Relaxed point defects in Ba2Y2O5 (C2/m)

Each is one defect in a periodic cell, named by the atoms that it adds and removes. Nearby atoms may have rearranged, and its site needn't be the most stable one. Unless it was free, the lattice is the bulk crystal's, which may come from another functional.

Ni in place of one Y atom (Ba16NiO40Y15, charge -2, atomic moments summing to 1 μB), relaxed in r2SCAN:
72
Lattice="3.9297 -8.5982 -5.8923 -3.9297 -8.5982 5.8923 -12.3456 0 0.0025" pbc="T T T"
Ba -3.959 -8.622 -5.746
O 1.112 -8.528 -4.397
O -4.698 -10.798 -4.306
O -4.729 -6.446 -4.293
O -7.863 -10.948 -3.685
O -7.974 -6.41 -3.663
O -1.932 -8.621 -3.613
Y -2.501 -10.786 -3.464
Y -2.503 -6.453 -3.468
Ni -8.961 -7.584 -2.717
Y -5.969 -10.771 -2.497
Y 0.153 -8.581 -2.489
Y 0.223 -12.92 -2.436
Y -5.911 -6.484 -2.423
Y 0.195 -4.299 -2.42
O -0.422 -10.759 -2.281
O -6.606 -4.297 -2.273
O -6.563 -12.98 -2.21
O -0.492 -6.447 -2.25
O -6.156 -8.624 -2.129
O -9.877 -12.939 -1.606
O -3.668 -10.847 -1.616
O -9.987 -8.584 -1.632
O -3.7 -6.408 -1.621
O -9.884 -4.246 -1.615
Ba -10.655 -10.734 -0.18
Ba -4.446 -8.654 -0.168
Ba -10.697 -15.111 -0.131
Ba -4.48 -12.939 -0.141
Ba -10.672 -6.449 -0.133
Ba -4.424 -4.251 -0.141
Ba -10.69 -2.141 -0.139
O -6.199 -15.075 0.002
O -0.001 -12.898 -0.014
O -6.172 -10.801 0.017
Ba -7.81 -8.625 -0.006
O -0.007 -8.606 -0.009
O -6.134 -6.431 0.024
O -0.011 -4.357 -0.034
O -6.202 -2.187 -0.028
Ba -7.869 -12.916 0.121
Ba -1.682 -10.775 0.111
Ba -1.711 -6.444 0.132
Ba -7.853 -4.335 0.095
Ba -1.679 -15.177 0.199
Ba -1.579 -1.904 0.433
O -2.473 -12.897 1.633
O -8.671 -10.747 1.588
O -2.409 -8.623 1.593
O -8.649 -6.49 1.587
O -2.459 -4.282 1.641
O -5.778 -12.916 2.244
O -11.925 -10.764 2.216
O -5.769 -8.615 2.208
O -11.902 -6.486 2.24
O -5.754 -4.307 2.235
Y -12.608 -12.879 2.432
Y -12.578 -8.616 2.421
Y -6.394 -6.465 2.405
Y -12.562 -4.349 2.436
Y -6.405 -10.76 2.452
Y -9.884 -10.773 3.423
Y -3.732 -8.615 3.392
Y -9.863 -6.481 3.435
O -4.361 -10.772 3.581
O -10.547 -8.629 3.621
O -4.351 -6.441 3.552
O -7.632 -6.471 4.249
O -7.64 -10.76 4.269
O -13.768 -8.607 4.272
O -4.007 -8.572 5.567
Ba -8.509 -8.628 5.675

Ni in place of one Y atom (Ba16NiO40Y15, atomic moments summing to 1 μB), loosely relaxed in r2SCAN:
72
Lattice="3.9297 -8.5982 -5.8923 -3.9297 -8.5982 5.8923 -12.3456 0 0.0025" pbc="T T T"
Ba -3.963 -8.598 -5.735
O -8.247 -8.599 -5.517
O 1.125 -8.597 -4.43
O -4.662 -10.788 -4.299
O -4.661 -6.402 -4.299
Ni -7.781 -8.599 -3.77
O -7.841 -10.54 -3.692
O -1.939 -8.6 -3.662
O -7.84 -6.658 -3.693
Y -2.463 -10.769 -3.473
Y -2.462 -6.43 -3.472
Y -5.862 -10.797 -2.459
Y 0.269 -8.6 -2.48
Y -5.862 -6.401 -2.459
Y 0.214 -12.904 -2.411
O -6.51 -8.598 -2.409
Y 0.214 -4.295 -2.412
O -6.605 -12.877 -2.336
O -6.606 -4.32 -2.336
O -0.436 -10.761 -2.242
O -0.436 -6.437 -2.241
O -9.854 -12.819 -1.63
O -3.672 -10.788 -1.635
O -3.672 -6.419 -1.635
O -9.854 -4.388 -1.63
O -10.085 -8.606 -1.489
Ba -10.582 -14.973 -0.205
Ba -4.498 -8.6 -0.178
Ba -10.582 -2.228 -0.204
O -6.211 -14.996 -0.072
Ba -4.428 -12.936 -0.142
Ba -10.677 -10.703 -0.109
O -6.182 -10.72 -0.093
Ba -7.915 -8.599 -0.074
Ba -10.677 -6.501 -0.111
O -6.181 -6.478 -0.095
Ba -4.428 -4.265 -0.142
O -6.21 -2.204 -0.071
O -12.316 -12.921 0.065
Ba -7.832 -12.824 0.118
Ba -1.696 -10.753 0.142
Ba -1.695 -6.443 0.142
Ba -7.832 -4.373 0.117
O -12.315 -4.278 0.065
O -0.104 -8.599 0.154
Ba -1.655 -15.178 0.353
Ba -1.655 -2.017 0.352
O -2.477 -12.917 1.647
O -8.631 -10.698 1.634
O -2.565 -8.597 1.583
O -8.631 -6.492 1.634
O -2.477 -4.273 1.647
O -5.722 -12.856 2.242
O -5.735 -8.599 2.231
O -5.722 -4.344 2.242
O -12.003 -10.788 2.33
O -12.003 -6.41 2.33
Y -12.565 -12.931 2.423
Y -12.609 -8.599 2.441
Y -12.564 -4.266 2.423
Y -6.43 -10.715 2.477
Y -6.431 -6.483 2.478
Y -3.691 -8.599 3.379
Y -9.897 -10.752 3.45
Y -9.898 -6.447 3.45
O -10.595 -8.599 3.599
O -4.345 -10.707 3.735
O -4.345 -6.491 3.736
O -7.613 -10.751 4.3
O -13.901 -8.602 4.27
O -7.612 -6.454 4.301
Ba -8.523 -8.601 5.669

Ni in place of one Y atom (Ba16NiO40Y15, charge +2, atomic moments summing to 1 μB), loosely relaxed in r2SCAN:
72
Lattice="3.9297 -8.5982 -5.8923 -3.9297 -8.5982 5.8923 -12.3456 0 0.0025" pbc="T T T"
Ba -3.956 -8.599 -5.688
O -8.244 -8.599 -5.473
O -4.677 -10.796 -4.285
O 1.147 -8.598 -4.332
O -4.676 -6.393 -4.286
Ni -7.775 -8.598 -3.742
O -7.89 -10.529 -3.629
O -1.987 -8.6 -3.644
O -7.889 -6.668 -3.631
Y -2.499 -10.815 -3.469
Y -2.498 -6.384 -3.469
Y 0.012 -8.6 -2.585
Y 0.209 -12.936 -2.461
Y 0.209 -4.263 -2.461
Y -5.887 -10.803 -2.44
O -6.55 -8.598 -2.377
Y -5.886 -6.394 -2.441
O -6.607 -12.897 -2.345
O -6.607 -4.299 -2.345
O -0.477 -10.788 -2.239
O -0.476 -6.411 -2.239
O -9.86 -12.897 -1.638
O -3.678 -10.82 -1.62
O -3.677 -6.387 -1.62
O -9.859 -4.31 -1.638
O -10.754 -8.604 -0.91
Ba -4.459 -8.6 -0.256
Ba -10.594 -15.026 -0.187
Ba -4.427 -12.962 -0.154
Ba -4.427 -4.239 -0.156
Ba -10.594 -2.174 -0.188
O -6.195 -15.005 -0.06
O -6.208 -10.7 -0.111
O -12.056 -8.602 -0.106
O -6.208 -6.498 -0.113
O -6.195 -2.194 -0.059
Ba -10.635 -10.992 -0.044
Ba -7.923 -8.598 0.006
Ba -10.637 -6.212 -0.046
O -12.326 -12.976 0.075
Ba -7.789 -12.863 0.107
Ba -1.686 -10.844 0.134
Ba -1.686 -6.351 0.132
Ba -7.79 -4.334 0.107
O -12.324 -4.224 0.075
Ba -1.644 -15.204 0.324
Ba -1.644 -1.992 0.323
O -2.326 -8.595 1.462
O -2.472 -12.931 1.622
O -8.619 -10.687 1.629
O -8.619 -6.503 1.628
O -2.472 -4.261 1.622
O -5.686 -8.6 2.133
O -5.725 -12.835 2.231
O -5.726 -4.365 2.23
O -11.987 -10.775 2.268
O -11.987 -6.424 2.268
Y -12.563 -12.941 2.44
Y -12.563 -4.256 2.44
Y -6.41 -10.702 2.457
Y -12.548 -8.599 2.522
Y -6.41 -6.497 2.457
Y -3.619 -8.601 3.241
Y -9.869 -10.745 3.458
Y -9.87 -6.453 3.458
O -10.579 -8.599 3.638
O -4.302 -10.67 3.678
O -4.301 -6.529 3.676
O -13.876 -8.602 4.232
O -7.598 -10.729 4.284
O -7.597 -6.477 4.285
Ba -8.488 -8.601 5.664
